Relaxed structures: SrZrO3/Sr0.5Ca0.5ZrO3 on NdScO3(001)

Each layer is strained to the substrate's lattice, and an alloy is one ordered cell. In a superlattice, the layers' middles were held while the interfaces relaxed.

Bulk SrZrO3, strained in its (001) plane, started from a⁻a⁻c⁻ tilts (SrZrO3), relaxed in r2SCAN:
{"group": "C2/c", "cell": {"a": 10.141, "b": 5.683, "c": 5.683, "beta": 123.9}, "sites": [["O", "4e", 0, 0.2781, 0.25], ["O", "8f", 0.2382, 0.0613, 0.1769], ["Sr", "4e", 0, 0.2559, 0.75], ["Zr", "4d", 0.25, 0.25, 0.5]]}

Bulk Sr0.5Ca0.5ZrO3, strained in its (001) plane, started from a⁻a⁻c⁻ tilts (Sr0.5Ca0.5ZrO3), relaxed in r2SCAN:
{"group": "P2/c", "cell": {"a": 5.683, "b": 5.683, "c": 8.268, "beta": 90.06}, "sites": [["Ca", "2f", 0.5, 0.0122, 0.75], ["O", "2e", 0, 0.0559, 0.75], ["O", "2f", 0.5, 0.4251, 0.75], ["O", "4g", 0.1927, 0.3078, 0.0246], ["O", "4g", 0.3115, 0.1893, 0.4645], ["Sr", "2e", 0, 0.4949, 0.75], ["Zr", "2a", 0, 0, 0], ["Zr", "2b", 0.5, 0.5, 0]]}
